Relaxed point defects in Ag2SnSe3 (Cc)

Each is one defect in a periodic cell, named by the atoms that it adds and removes. Nearby atoms may have rearranged, and its site needn't be the most stable one. Unless it was free, the lattice is the bulk crystal's, which may come from another functional.

One interstitial B atom (Ag48BSe72Sn24, atomic moments summing to 0.7 μB), relaxed in r2SCAN+rVV10:
145
Lattice="11.0062 -6.3628 0.1122 11.0062 6.3628 0.1122 -2.5255 0 27.3793" pbc="T T T"
Sn 3.466 -1.547 0.224
Ag 13.885 0.389 0.494
Se 10.698 -2.876 0.885
Se 9.393 1.067 0.922
Se 6.579 3.493 0.865
Se 2.887 0.759 1.033
Se 13.054 2.865 1.038
Se 10.036 5.494 0.966
Se 5.949 -2.059 1.142
Se 14.224 -2.072 1.532
B 16.214 -1.62 1.506
Se 16.515 0.338 1.516
Ag 9.869 -2.653 3.29
Ag 9.717 0.508 3.447
Ag 6.304 3.773 3.431
Sn 9.861 5.381 3.538
Sn 6.042 -1.173 3.643
Ag 13.296 3.235 3.627
Ag 2.63 0.849 3.776
Se 8.706 -5.097 3.86
Sn 13.68 -1.283 3.974
Se 5.222 1.192 3.989
Se 12.272 0.806 4.123
Ag 17.136 0.778 4.187
Se 8.725 3.119 4.389
Se 12.209 -3.332 4.664
Se 8.324 -1.234 4.736
Se 15.755 3.087 4.694
Se 12.114 5.282 4.688
Se 15.878 -1.251 5.226
Ag 4.414 0.902 6.359
Ag 19.112 1.232 6.433
Ag 12.345 1.017 6.687
Sn 8.614 3.309 7.025
Sn 4.788 -3.025 7.193
Sn 12.118 -3.086 7.277
Ag 11.798 5.321 7.361
Ag 8.272 -0.972 7.476
Se 3.436 -0.999 7.809
Se 10.908 -0.93 7.793
Se 18.462 -0.906 7.82
Se 7.186 -3.303 7.926
Se 7.085 1.346 7.867
Se 10.943 2.916 7.903
Se 10.662 -5.116 8.014
Ag 15.883 -1.417 8.005
Se 14.448 -3.594 8.116
Se 14.662 1.098 8.062
Ag 10.413 -1.059 10.341
Ag 17.835 -0.959 10.368
Ag 3.247 -0.825 10.448
Ag 11.054 3.595 10.421
Ag 7.478 -2.805 10.505
Sn 7.194 1.381 10.498
Sn 10.8 -5.073 10.644
Ag 14.918 -2.613 10.557
Sn 14.436 1.342 10.666
Se 5.924 -0.756 10.913
Se 13.145 -0.785 11.047
Se 9.496 5.548 11.1
Se 9.694 1.319 11.343
Se 2.335 1.474 11.323
Se 16.975 1.36 11.429
Se 13.327 3.366 11.645
Se 9.7 -3.096 11.747
Se 6.122 3.334 11.663
Ag 5.683 -1.051 13.429
Ag 12.934 -1.074 13.571
Ag 9.223 5.376 13.64
Sn 2.121 1.207 13.932
Sn 9.43 1.197 13.972
Sn 16.777 1.213 14.057
Se 0.845 -0.929 14.259
Se 15.533 -0.948 14.387
Ag 6.004 3.27 14.436
Ag 13.333 3.26 14.37
Ag 9.777 -3 14.49
Se 8.186 -0.929 14.468
Se 4.609 1.048 14.804
Se 11.913 1.064 14.84
Se 8.245 -5.199 14.861
Se 4.831 -3.015 14.904
Se 8.525 3.302 15.021
Se 12.275 -3.042 15.126
Ag 1.4 -1.35 16.689
Ag 15.805 -1.375 16.887
Ag 8.705 -1.281 16.938
Sn 4.608 0.92 17.445
Sn 8.231 -5.474 17.486
Sn 11.946 0.878 17.475
Ag 4.572 -3.275 17.591
Ag 8.22 3.03 17.71
Ag 11.816 -3.426 17.771
Se -0.313 0.595 17.843
Se 14.424 0.76 17.916
Se 7.057 0.719 18.021
Se 10.904 3.205 18.144
Se 7.219 -3.155 18.215
Se 3.36 -1.074 18.315
Se 14.502 -3.196 18.382
Se 10.777 -1.123 18.45
Se 17.945 -1.126 18.376
Ag 10.889 -4.819 20.305
Ag 7.043 1.786 20.337
Ag 14.726 1.169 20.419
Sn 11.057 3.181 20.778
Sn 7.293 -3.209 20.865
Sn 3.616 3.16 20.937
Ag 7.425 4.993 20.866
Ag 3.554 -0.894 21
Ag 10.873 -0.983 21.193
Se 9.531 1.265 21.276
Se 6.168 -0.88 21.467
Se 17.107 0.996 21.478
Se 2.147 1.212 21.576
Se 13.443 3.132 21.586
Se 9.952 5.425 21.582
Se 9.629 -3.173 21.828
Se 13.446 -0.962 21.813
Se 5.881 3.25 22.053
Ag 10.227 0.838 23.696
Ag 16.595 1.314 23.954
Sn 5.931 -0.926 24.079
Ag 13.044 2.982 24.127
Ag 2.019 1.26 24.194
Sn 9.584 5.139 24.192
Sn 13.396 -1.152 24.471
Ag 9.576 -3.387 24.568
Se 8.622 2.888 24.718
Se 8.428 -0.924 24.809
Se 8.204 -5.589 24.883
Se 4.626 -2.93 24.919
Ag 6.058 3.172 24.928
Se 1.065 -1.135 24.978
Se 4.596 1.027 25.043
Se 15.851 -0.891 25.254
Se 12.188 0.891 25.337
Se 12.041 -3.029 25.5
Ag 9.203 -5.15 27.212
Ag 5.903 -2.99 27.151
Ag 2.453 1.736 27.163
Ag 7.994 3.192 27.241
Sn 8.742 -0.465 27.431
Ag 4.715 -0.132 27.403
Sn 16.375 0.609 27.546

One interstitial Ni atom (Ag48NiSe72Sn24, charge +2), loosely relaxed in r2SCAN+rVV10:
145
Lattice="11.0062 -6.3628 0.1122 11.0062 6.3628 0.1122 -2.5255 0 27.3793" pbc="T T T"
Sn 3.401 -1.168 0.207
Sn 10.748 -1.14 0.26
Sn 18.077 -1.181 0.386
Ag 7.38 -3.323 0.608
Se 9.516 1.028 0.601
Se 2.091 0.938 0.74
Ag 11.019 3.172 0.694
Ag 14.639 -3.333 0.765
Se 16.807 0.96 0.753
Se 5.908 -1.059 1.028
Se 9.58 5.374 1.109
Se 13.238 -1.069 1.152
Se 9.859 -3.253 1.311
Se 6.149 3.042 1.291
Se 13.525 3.052 1.301
Ag 9.968 1.584 3.046
Ag 2.434 1.161 3.233
Ag 17.508 1.357 3.154
Sn 5.999 -0.878 3.634
Sn 9.637 5.613 3.739
Sn 13.239 -0.797 3.762
Ag 13.331 3.223 3.941
Ag 9.584 -2.834 3.966
Ag 16.912 -2.722 3.989
Se 8.434 -0.482 4.108
Se 15.686 -0.477 4.329
Se 1.189 -0.837 4.393
Se 15.97 3.213 4.546
Se 8.513 3.352 4.535
Se 12.215 -3.069 4.625
Se 4.716 1.177 4.565
Se 8.46 -5.101 4.681
Se 11.949 1.158 4.674
Ni 3.01 0.082 5.619
Ag 8.627 -1.308 6.475
Ag 15.935 -1.416 6.661
Sn 5.075 -3.024 7.05
Ag 12.213 5.119 7.066
Ag 5.003 1.533 7.238
Sn 8.625 3.377 7.183
Sn 12.282 -2.957 7.267
Ag 12.404 0.994 7.297
Ag 8.571 -5.332 7.36
Se 3.729 -0.853 7.615
Se 7.426 -3.044 7.93
Se 10.83 -0.999 7.885
Se 7.509 1.128 7.91
Se 11.129 -5.191 8.032
Se 18.176 -1.07 8.013
Se 14.914 1.167 7.986
Se 10.992 3.149 8.023
Se 14.597 -2.913 8.271
Ag 3.494 -0.718 10.278
Ag 10.362 -1.186 10.423
Sn 7.189 1.348 10.533
Ag 7.618 -2.875 10.558
Ag 17.889 -1.013 10.639
Sn 14.595 1.43 10.603
Sn 10.907 -5.127 10.666
Ag 11.038 3.36 10.699
Ag 14.68 -2.548 11.002
Se 6.025 -0.846 10.966
Se 13.071 -0.537 10.968
Se 9.584 5.491 11.012
Se 2.417 1.42 11.326
Se 9.678 1.211 11.377
Se 17.08 1.362 11.456
Se 13.484 3.51 11.465
Se 6.052 3.243 11.734
Se 9.798 -3.209 11.852
Ag 13.068 -1.15 13.447
Ag 5.703 -1.102 13.5
Ag 9.262 5.322 13.553
Sn 2.178 1.138 13.953
Sn 9.471 1.132 14.018
Sn 16.799 1.184 14.086
Se 0.872 -0.983 14.245
Ag 13.319 3.186 14.191
Se 8.255 -1.04 14.366
Se 15.608 -1.013 14.373
Ag 6.106 3.218 14.514
Ag 9.827 -3.126 14.629
Se 8.27 -5.286 14.837
Se 4.656 1.003 14.789
Se 11.972 0.98 14.78
Se 4.781 -3.078 14.906
Se 8.63 3.279 15.031
Se 12.363 -3.06 15.06
Ag 1.312 -1.515 16.695
Ag 8.594 -1.487 16.867
Ag 15.902 -1.507 16.871
Sn 4.599 0.76 17.419
Sn 11.963 0.791 17.425
Sn 8.263 -5.613 17.459
Ag 4.55 -3.456 17.603
Ag 11.829 -3.485 17.714
Ag 8.198 2.881 17.715
Se -0.267 0.522 17.752
Se 7.067 0.55 17.879
Se 14.428 0.57 17.897
Se 7.187 -3.335 18.222
Se 10.872 3.045 18.231
Se 14.515 -3.334 18.299
Se 3.342 -1.233 18.266
Se 10.717 -1.198 18.319
Se 17.994 -1.238 18.399
Ag 11.018 -5.081 20.265
Ag 14.685 1.242 20.323
Ag 7.302 1.293 20.29
Sn 3.693 3.01 20.828
Sn 7.344 -3.362 20.865
Ag 3.706 -1.033 20.911
Sn 11.04 2.997 20.877
Ag 7.439 5.36 20.911
Ag 11.067 -0.986 20.953
Se 9.769 -3.212 21.539
Se 2.261 1.054 21.505
Se 6.25 -1.088 21.6
Se 9.59 1.068 21.578
Se 13.442 3.104 21.619
Se 6.093 3.173 21.568
Se 9.964 5.283 21.62
Se 13.59 -1.089 21.689
Se 16.941 1.035 21.667
Ag 9.981 -3.495 24.109
Ag 1.953 1.108 24.087
Ag 6.289 2.789 24.135
Sn 5.952 -1.277 24.206
Ag 9.328 1.009 24.186
Ag 13.56 2.91 24.214
Sn 9.637 5.098 24.221
Sn 13.319 -1.244 24.301
Ag 16.723 0.96 24.284
Se 4.651 0.837 24.626
Se 8.389 -5.483 24.652
Se 12.02 0.874 24.699
Se 1.136 -1.251 24.988
Se 8.469 -1.334 25.034
Se 15.825 -1.362 25.16
Se 4.82 -3.246 25.283
Se 12.145 -3.162 25.432
Se 8.511 3.161 25.353
Ag 8.06 -5.225 27.15
Ag 4.398 1.068 27.145
Ag 11.687 1.018 27.206

One interstitial Ni atom (Ag48NiSe72Sn24, charge +4), loosely relaxed in r2SCAN+rVV10:
145
Lattice="11.0062 -6.3628 0.1122 11.0062 6.3628 0.1122 -2.5255 0 27.3793" pbc="T T T"
Sn 3.537 -1.146 0.19
Sn 17.894 -0.869 0.205
Ag 11.193 3.667 0.315
Sn 10.589 -1.306 0.473
Ag 14.484 -3.109 0.568
Ag 7.467 -3.192 0.749
Se 2.279 0.977 0.698
Se 16.68 1.24 0.726
Se 9.814 1.309 0.744
Se 6.186 3.162 0.985
Se 5.988 -1.004 1.114
Se 13.144 -0.969 1.172
Se 9.936 -3.614 1.342
Se 13.495 3.178 1.354
Se 9.19 5.1 1.378
Ni 8.405 2.862 1.697
Ag 2.598 1.539 3.175
Ag 17.181 1.546 3.215
Ag 10.228 1.791 3.245
Ag 5.94 3.339 3.629
Sn 5.957 -0.746 3.748
Sn 13.307 -0.818 3.796
Ag 9.41 -2.911 3.926
Se 0.983 -0.559 3.993
Se 8.454 -0.48 4.026
Se 15.805 -0.683 4.143
Sn 20.491 -0.662 4.117
Ag 13.109 3.431 4.053
Se 4.789 -2.97 4.507
Se 12.116 -3.022 4.578
Se 4.721 1.254 4.615
Se 8.484 3.314 4.556
Se 12.11 1.149 4.827
Se 19.178 1.309 4.88
Ag 8.688 -1.231 6.43
Ag 15.967 -1.212 6.608
Ag 12.291 5.176 6.55
Sn 4.954 -2.976 7.158
Sn 12.289 -3.004 7.226
Ag 4.917 1.036 7.28
Sn 8.577 3.288 7.256
Ag 8.59 -5.306 7.453
Ag 12.309 0.977 7.565
Se 7.385 -2.993 7.835
Se 11.039 3.269 7.804
Se 14.713 -3.058 7.913
Se 3.49 -1.055 7.861
Se 11.189 -5.282 7.953
Se 10.825 -1.101 7.968
Se 18.19 -1.081 8.026
Se 7.49 1.021 7.952
Se 14.901 1.098 8
Ag 7.563 -2.98 10.423
Ag 11.179 3.362 10.389
Ag 14.837 -2.975 10.509
Ag 3.429 -1.02 10.49
Sn 10.923 -5.139 10.572
Ag 10.67 -1.037 10.608
Ag 18.098 -1.021 10.648
Sn 7.216 1.217 10.565
Sn 14.605 1.233 10.616
Se 13.331 -0.899 11.023
Se 6.021 -0.946 11.05
Se 9.715 5.422 11.051
Se 2.417 1.27 11.307
Se 9.727 1.289 11.382
Se 17.104 1.29 11.468
Se 6.085 3.211 11.604
Se 13.419 3.208 11.633
Se 9.778 -3.2 11.688
Ag 13.032 -1.022 13.548
Ag 5.75 -1.055 13.583
Ag 9.368 5.325 13.575
Sn 2.139 1.166 13.923
Sn 9.462 1.164 14
Sn 16.803 1.158 14.082
Ag 6.045 3.191 14.308
Ag 13.338 3.214 14.321
Ag 9.786 -3.19 14.415
Se 0.89 -0.98 14.356
Se 8.294 -1.038 14.366
Se 15.579 -1.01 14.434
Se 8.279 -5.316 14.833
Se 4.62 1.019 14.774
Se 11.943 1.032 14.848
Se 4.817 -3.079 14.918
Se 12.282 -3.044 15.019
Se 8.536 3.293 14.982
Ag 8.691 -1.472 16.84
Ag 1.284 -1.44 16.826
Ag 15.959 -1.483 16.906
Sn 8.285 -5.616 17.45
Sn 4.633 0.752 17.393
Sn 11.97 0.766 17.472
Ag 4.647 -3.524 17.554
Ag 11.862 -3.485 17.643
Ag 8.254 2.843 17.629
Se -0.249 0.564 17.845
Se 7.103 0.529 17.861
Se 14.448 0.559 17.93
Se 7.256 -3.317 18.215
Se 3.43 -1.295 18.239
Se 14.533 -3.349 18.257
Se 10.886 3.031 18.264
Se 18.062 -1.275 18.389
Se 10.746 -1.239 18.368
Ag 7.343 1.276 20.263
Ag 11.069 -5.082 20.372
Ag 14.72 1.177 20.368
Sn 3.716 3.022 20.771
Sn 7.382 -3.345 20.855
Ag 3.727 -1.069 20.851
Sn 11.046 2.995 20.906
Ag 7.45 5.318 20.89
Ag 10.943 -1.028 21.006
Se 2.349 1.035 21.51
Se 6.105 3.145 21.544
Se 6.28 -1.076 21.61
Se 13.543 -1.104 21.607
Se 17.006 1.032 21.645
Se 9.58 1.085 21.635
Se 13.475 3.082 21.599
Se 9.98 5.307 21.616
Se 9.772 -3.27 21.68
Ag 2.25 1.016 24.114
Ag 6.101 2.959 24.133
Sn 6.05 -1.289 24.22
Sn 13.307 -1.238 24.208
Ag 16.826 1.159 24.218
Ag 13.677 2.95 24.184
Sn 9.676 5.157 24.212
Ag 9.806 -3.431 24.292
Ag 9.496 0.927 24.27
Se 12.117 0.918 24.717
Se 4.804 0.83 24.822
Se 8.39 -5.52 24.926
Se 1.177 -1.278 24.956
Se 15.82 -1.171 25.042
Se 8.478 3.153 25.148
Se 8.484 -1.28 25.214
Se 12.215 -3.239 25.291
Se 4.871 -3.183 25.369
Ag 11.55 1.134 27.204
Ag 4.805 0.991 27.364
Ag 8.242 -5.871 27.484

One interstitial Ni atom (Ag48NiSe72Sn24), loosely relaxed in r2SCAN+rVV10:
145
Lattice="11.0062 -6.3628 0.1122 11.0062 6.3628 0.1122 -2.5255 0 27.3793" pbc="T T T"
Sn 3.385 -1.114 0.206
Sn 10.716 -1.122 0.278
Sn 18.039 -1.107 0.384
Se 2.146 1.049 0.539
Se 9.465 1.032 0.633
Ag 7.252 -3.217 0.808
Ag 14.667 -3.187 0.845
Se 16.75 1.013 0.793
Ag 10.978 3.162 0.816
Se 5.84 -0.96 1.121
Se 13.21 -0.956 1.114
Se 9.511 5.392 1.117
Se 9.82 -3.269 1.252
Se 6.187 3.104 1.283
Se 13.518 3.118 1.345
Ag 2.533 1.516 3.024
Ag 9.829 1.53 3.113
Ag 17.108 1.464 3.278
Sn 13.139 -0.726 3.732
Sn 9.45 5.632 3.744
Sn 5.745 -0.74 3.757
Ag 9.164 -2.918 3.859
Ag 5.613 3.44 3.913
Se 0.929 -0.531 3.997
Ag 12.957 3.455 3.998
Se 8.23 -0.516 4.131
Se 11.963 -2.99 4.352
Se 15.569 -0.579 4.394
Se 8.347 3.353 4.464
Se 15.653 3.346 4.611
Se 4.489 1.23 4.706
Se 11.86 1.21 4.687
Se 19.174 1.21 4.81
Ag 8.435 -1.321 6.528
Ag 12.126 5.256 6.588
Ag 15.396 -1.445 6.785
Sn 11.991 -3.077 6.968
Sn 4.754 -2.973 7.148
Sn 8.519 3.328 7.102
Ag 12.144 1.027 7.373
Ag 4.866 1.198 7.393
Ag 19.066 0.927 7.519
Se 10.746 -5.239 7.672
Se 3.382 -0.965 7.836
Se 10.925 3.324 7.848
Se 7.141 -3.057 7.94
Se 17.852 -1.295 7.933
Se 10.72 -1.088 7.852
Se 7.457 1.06 7.865
Se 14.714 1.069 7.995
Se 14.204 -3.217 8.211
Sn 11.078 -4.761 10.272
Ag 18.708 -0.583 10.281
Ni 13.115 -3.294 10.351
Ag 2.934 -1.281 10.351
Ag 11.004 -1.353 10.483
Sn 7.478 1.245 10.503
Ag 11.241 3.3 10.47
Ag 7.056 -2.669 10.582
Sn 14.625 1.062 10.624
Se 5.724 -0.515 10.929
Se 10.167 5.673 10.96
Se 13.521 -1.189 11.34
Se 9.99 1.038 11.315
Se 2.79 1.263 11.39
Se 17.146 1.252 11.403
Se 9.458 -3.198 11.462
Ag 15.486 -2.953 11.488
Se 6.957 3.483 11.509
Se 13.474 2.976 11.811
Ag 6.012 -1.181 13.359
Ag 9.487 5.28 13.417
Ag 13.038 -1.076 13.903
Ag 9.952 -3.189 14.049
Sn 2.291 1.111 13.963
Sn 9.626 1.139 13.951
Sn 16.976 1.082 14.033
Ag 6.122 3.05 14.134
Se 1.035 -1.047 14.323
Se 15.718 -1.07 14.411
Se 8.449 -1.027 14.418
Ag 13.687 3.322 14.548
Se 8.45 -5.355 14.759
Se 4.78 0.898 14.797
Se 5.189 -3.104 14.932
Se 12.087 1.137 14.887
Se 8.661 3.269 14.892
Se 12.285 -3.204 15.142
Ag 1.457 -1.53 16.797
Ag 16.086 -1.551 16.877
Ag 8.69 -1.505 16.911
Sn 8.384 -5.609 17.394
Sn 4.767 0.773 17.415
Sn 12.048 0.755 17.495
Ag 8.334 2.911 17.548
Ag 4.569 -3.465 17.564
Ag 11.995 -3.549 17.825
Se -0.172 0.488 17.81
Se 14.528 0.533 17.889
Se 7.229 0.59 17.902
Se 7.269 -3.359 18.206
Se 3.647 3.029 18.202
Se 3.516 -1.208 18.323
Se 10.971 3.024 18.273
Se 10.825 -1.254 18.353
Se 18.152 -1.243 18.395
Ag 11.042 -5.074 20.314
Ag 7.366 1.309 20.32
Ag 14.75 1.306 20.289
Sn 7.421 -3.36 20.855
Sn 3.762 3.022 20.852
Sn 11.094 3.001 20.918
Ag 7.438 5.366 20.922
Ag 3.767 -0.993 20.979
Ag 11.121 -0.986 20.992
Se 2.307 1.088 21.539
Se 9.82 -3.208 21.602
Se 6.32 -1.094 21.622
Se 9.649 1.068 21.62
Se 13.504 3.123 21.637
Se 6.154 3.166 21.618
Se 9.983 5.273 21.641
Se 13.664 -1.067 21.683
Se 16.983 1.069 21.676
Ag 10.003 -3.489 24.199
Sn 5.993 -1.265 24.231
Ag 1.997 1.072 24.151
Ag 9.309 1.075 24.225
Ag 6.3 2.884 24.227
Ag 13.66 2.888 24.244
Sn 13.337 -1.233 24.292
Ag 16.682 1.081 24.29
Sn 9.668 5.114 24.25
Se 8.387 -5.482 24.628
Se 4.709 0.867 24.613
Se 12.043 0.891 24.659
Se 1.171 -1.288 24.976
Se 8.505 -1.293 25.054
Se 15.835 -1.266 25.159
Se 4.853 -3.173 25.407
Se 8.537 3.206 25.433
Se 12.209 -3.154 25.454
Ag 8.032 -5.283 27.142
Ag 4.337 1.111 27.119
Ag 11.668 1.163 27.155

One interstitial Ni atom (Ag48NiSe72Sn24, charge -2), relaxed in r2SCAN+rVV10:
145
Lattice="11.0062 -6.3628 0.1122 11.0062 6.3628 0.1122 -2.5255 0 27.3793" pbc="T T T"
Sn 3.421 -1.139 0.23
Sn 10.797 -1.112 0.278
Sn 18.09 -1.108 0.348
Se 2.158 1.013 0.533
Se 9.482 1.001 0.636
Ag 7.43 -3.34 0.777
Se 16.803 1.001 0.798
Ag 14.621 -3.184 0.899
Ag 10.93 3.16 0.892
Se 5.925 -1.124 1.064
Se 9.566 5.437 1.099
Se 13.251 -0.93 1.224
Se 6.196 3.102 1.185
Se 9.966 -3.28 1.255
Se 13.488 3.121 1.369
Ag 13.22 -4.904 3.176
Ag 9.738 1.373 3.156
Ag 16.945 1.291 3.348
Sn 5.874 -0.77 3.681
Ag 9.439 -2.842 3.844
Sn 20.508 -0.666 3.841
Ag 16.857 -2.718 3.907
Sn 13.138 -0.731 3.864
Ag 13.075 3.496 4.027
Se 4.609 1.339 4.158
Se 0.919 -0.569 4.296
Se 8.296 -0.601 4.345
Se 8.461 3.416 4.412
Se 12.023 -2.964 4.63
Se 15.545 -0.626 4.597
Se 19.226 1.333 4.636
Se 15.73 3.371 4.632
Se 11.87 1.275 4.688
Ag 4.165 0.939 6.636
Ag 11.65 5.029 6.854
Ag 8.292 -0.559 6.984
Sn 8.335 3.47 7.068
Ag 8.418 -4.822 7.203
Sn 4.769 -2.897 7.17
Ag 15.594 -1.215 7.179
Sn 12.025 -2.889 7.314
Ag 12.026 1.204 7.354
Se 6.741 1.573 7.54
Se 18.13 -0.729 7.687
Se 3.129 -1.096 7.759
Se 10.905 -5.13 7.947
Se 14.407 -3.293 8.041
Se 7.128 -2.74 8.045
Se 14.64 1.218 8.046
Se 10.69 -0.908 8.138
Se 10.556 3.197 8.26
Sn 8.098 0.759 9.902
Ag 18.06 -1.112 10.228
Ag 3.084 -1.096 10.347
Ag 15.64 -2.824 10.41
Sn 11.028 -4.938 10.657
Ag 6.969 -2.779 10.72
Sn 14.613 1.226 10.682
Se 5.788 -0.395 10.767
Ag 11.156 -1.161 10.877
Se 9.557 5.692 11.004
Se 13.755 -1.113 11.077
Ag 11.106 3.672 11.073
Se 6.959 2.901 11.276
Se 17.144 1.129 11.427
Se 2.852 1.312 11.408
Se 9.515 -3.033 11.458
Se 10.351 1.217 11.736
Se 13.585 3.193 11.843
Ni 5.187 1.5 12.006
Ag 5.942 -1.535 13.082
Ag 9.391 4.998 13.449
Ag 13.015 -1.242 13.559
Sn 2.231 0.952 13.908
Ag 6.309 3.091 13.92
Ag 9.824 -3.202 14.089
Sn 16.965 0.915 14.065
Sn 9.628 1.029 14.129
Se 4.831 0.796 14.245
Se 0.96 -1.189 14.324
Se 15.711 -1.232 14.44
Se 8.291 -1.066 14.538
Ag 13.566 3.089 14.604
Se 8.449 -5.482 14.77
Se 5.134 -3.247 14.88
Se 12.274 -3.287 15.011
Se 12.121 0.863 15.002
Se 8.651 3.144 15.102
Ag 1.508 -1.616 16.798
Ag 16.031 -1.578 16.942
Ag 8.846 -1.593 16.971
Sn 4.864 0.757 17.124
Sn 8.402 -5.676 17.398
Ag 4.524 -3.454 17.54
Sn 12.15 0.642 17.583
Ag 12.055 -3.649 17.693
Se -0.146 0.409 17.8
Ag 8.32 2.752 17.771
Se 7.24 0.418 18.046
Se 14.622 0.52 18.048
Se 7.291 -3.413 18.195
Se 3.581 -1.169 18.246
Se 3.671 2.947 18.202
Se 11.024 2.93 18.29
Se 7.161 5.056 18.286
Se 10.943 -1.375 18.443
Ag 11.082 -5.058 20.263
Ag 7.207 1.424 20.35
Ag 14.697 1.313 20.454
Sn 7.429 -3.363 20.832
Sn 3.752 3.047 20.808
Ag 3.822 -0.938 20.859
Sn 11.123 2.994 20.92
Ag 7.498 5.363 20.886
Ag 11.042 -0.946 21.081
Se 2.328 1.094 21.533
Se 9.829 -3.238 21.592
Se 6.349 -1.08 21.618
Se 9.589 1.122 21.609
Se 10.018 5.27 21.639
Se 13.608 -1.066 21.718
Se 17.024 1.053 21.675
Se 13.513 3.22 21.691
Se 6.102 3.263 21.713
Ag 1.986 1.129 24.118
Ag 10.032 -3.489 24.192
Sn 6.005 -1.272 24.218
Ag 9.298 1.085 24.207
Sn 9.696 5.093 24.241
Sn 13.343 -1.227 24.315
Ag 16.678 1.094 24.262
Ag 6.344 2.821 24.299
Ag 13.633 2.902 24.294
Se 8.405 -5.499 24.552
Se 4.703 0.847 24.636
Se 12.031 0.89 24.693
Se 1.19 -1.252 24.999
Se 8.527 -1.292 25.048
Se 15.864 -1.261 25.131
Se 4.873 -3.182 25.401
Se 12.21 -3.139 25.496
Se 8.582 3.207 25.48
Ag 8.077 -5.249 27.049
Ag 4.322 0.997 27.161
Ag 11.695 1.165 27.193

One interstitial Ni atom (Ag48NiSe72Sn24, charge -3, atomic moments summing to 0.9 μB), relaxed in r2SCAN+rVV10:
145
Lattice="11.0062 -6.3628 0.1122 11.0062 6.3628 0.1122 -2.5255 0 27.3793" pbc="T T T"
Sn 3.401 -1.137 0.236
Sn 10.818 -1.114 0.276
Sn 18.082 -1.107 0.344
Se 2.146 1.015 0.569
Se 9.479 0.986 0.641
Ag 7.444 -3.329 0.761
Se 16.819 1.008 0.829
Ag 14.623 -3.204 0.943
Ag 10.931 3.133 0.883
Se 5.91 -1.13 1.052
Se 9.568 5.412 1.061
Se 6.196 3.112 1.217
Se 9.973 -3.27 1.266
Se 13.266 -0.935 1.253
Se 13.474 3.141 1.419
Ag 13.22 -4.864 3.221
Ag 9.773 1.385 3.154
Ag 16.818 1.128 3.393
Sn 5.845 -0.787 3.672
Sn 9.512 5.689 3.685
Ag 9.424 -2.822 3.879
Ag 16.862 -2.662 3.931
Sn 13.12 -0.737 3.886
Se 4.625 1.352 4.149
Ag 13.067 3.488 4.1
Se 0.921 -0.561 4.266
Se 8.273 -0.587 4.311
Se 8.463 3.419 4.383
Se 19.194 1.327 4.508
Se 11.993 -2.951 4.65
Se 15.727 3.338 4.619
Se 11.854 1.267 4.724
Se 15.486 -0.675 4.753
Ag 4.168 0.869 6.604
Ag 11.709 5.075 6.84
Ag 8.193 -0.62 6.934
Ag 8.466 -4.788 7.032
Sn 8.321 3.465 7.033
Sn 4.759 -2.939 7.155
Sn 11.999 -2.85 7.343
Ag 15.633 -1.21 7.414
Ag 11.961 1.181 7.403
Se 6.725 1.57 7.512
Se 18.171 -0.696 7.607
Se 3.162 -1.122 7.814
Se 10.897 -5.124 7.882
Se 14.396 -3.345 7.987
Se 7.126 -2.814 7.993
Se 14.579 1.209 8.068
Se 10.592 -0.906 8.178
Se 10.558 3.252 8.208
Sn 8.216 0.855 9.831
Ag 18.011 -1.07 10.154
Ag 15.652 -2.805 10.288
Ag 3.306 -1.029 10.43
Sn 11.046 -4.982 10.61
Ag 7.002 -2.861 10.693
Se 6.01 -0.427 10.693
Sn 14.56 1.224 10.707
Ag 11.135 -1.213 10.912
Ag 11.015 3.641 11.034
Se 9.499 5.688 10.988
Se 13.735 -1.132 11.081
Se 6.989 2.947 11.206
Se 17.091 1.109 11.426
Se 2.875 1.386 11.367
Se 9.511 -3.099 11.469
Se 10.355 1.173 11.765
Se 13.53 3.241 11.775
Ni 5.233 1.518 11.886
Ag 5.986 -1.494 13.071
Ag 9.422 4.979 13.435
Ag 13.059 -1.251 13.585
Sn 2.274 1.001 13.868
Ag 6.398 3.151 13.883
Ag 9.775 -3.205 14.119
Se 4.852 0.887 14.11
Sn 16.945 0.919 14.078
Sn 9.653 1.018 14.163
Se 0.967 -1.123 14.319
Se 15.733 -1.252 14.469
Ag 13.532 3.124 14.532
Se 8.289 -1.053 14.588
Se 8.432 -5.491 14.777
Se 5.103 -3.222 14.826
Se 12.242 -3.283 14.998
Se 12.154 0.872 15.009
Se 8.693 3.14 15.127
Ag 1.587 -1.577 16.771
Ag 15.982 -1.638 16.98
Ag 8.877 -1.549 17.016
Sn 4.918 0.701 17.13
Sn 8.412 -5.71 17.408
Ag 4.581 -3.463 17.499
Sn 12.195 0.654 17.594
Ag 12.117 -3.687 17.674
Se -0.132 0.387 17.806
Ag 8.332 2.639 17.782
Se 14.663 0.523 18.055
Se 7.326 -3.426 18.181
Se 7.266 0.334 18.226
Se 7.188 4.986 18.244
Se 3.61 -1.222 18.292
Se 3.695 2.876 18.262
Se 11.052 2.938 18.277
Se 11.024 -1.398 18.426
Ag 11.121 -5.041 20.256
Ag 14.694 1.35 20.449
Ag 7.071 1.543 20.41
Sn 7.422 -3.348 20.815
Sn 3.697 3.108 20.836
Ag 7.499 5.355 20.827
Ag 3.83 -0.928 20.886
Sn 11.122 3 20.909
Ag 10.971 -0.916 21.048
Se 9.823 -3.236 21.578
Se 6.358 -1.064 21.633
Se 2.33 1.102 21.568
Se 17.033 1.053 21.649
Se 9.545 1.16 21.578
Se 10.015 5.282 21.628
Se 13.496 3.224 21.719
Se 13.53 -1.019 21.758
Se 6.032 3.365 21.804
Ag 1.943 1.148 24.141
Ag 10.037 -3.484 24.179
Sn 5.999 -1.295 24.221
Ag 9.283 1.09 24.165
Ag 16.687 1.07 24.235
Sn 9.688 5.097 24.226
Sn 13.306 -1.198 24.34
Ag 13.602 2.887 24.313
Ag 6.34 2.77 24.361
Se 8.408 -5.491 24.565
Se 4.68 0.816 24.65
Se 11.986 0.904 24.77
Se 8.526 -1.286 25.047
Se 1.177 -1.244 25.008
Se 15.839 -1.267 25.136
Se 4.866 -3.215 25.389
Se 12.191 -3.118 25.528
Se 8.597 3.204 25.479
Ag 8.069 -5.24 27.062
Ag 4.309 1.018 27.176
Ag 11.712 1.189 27.277
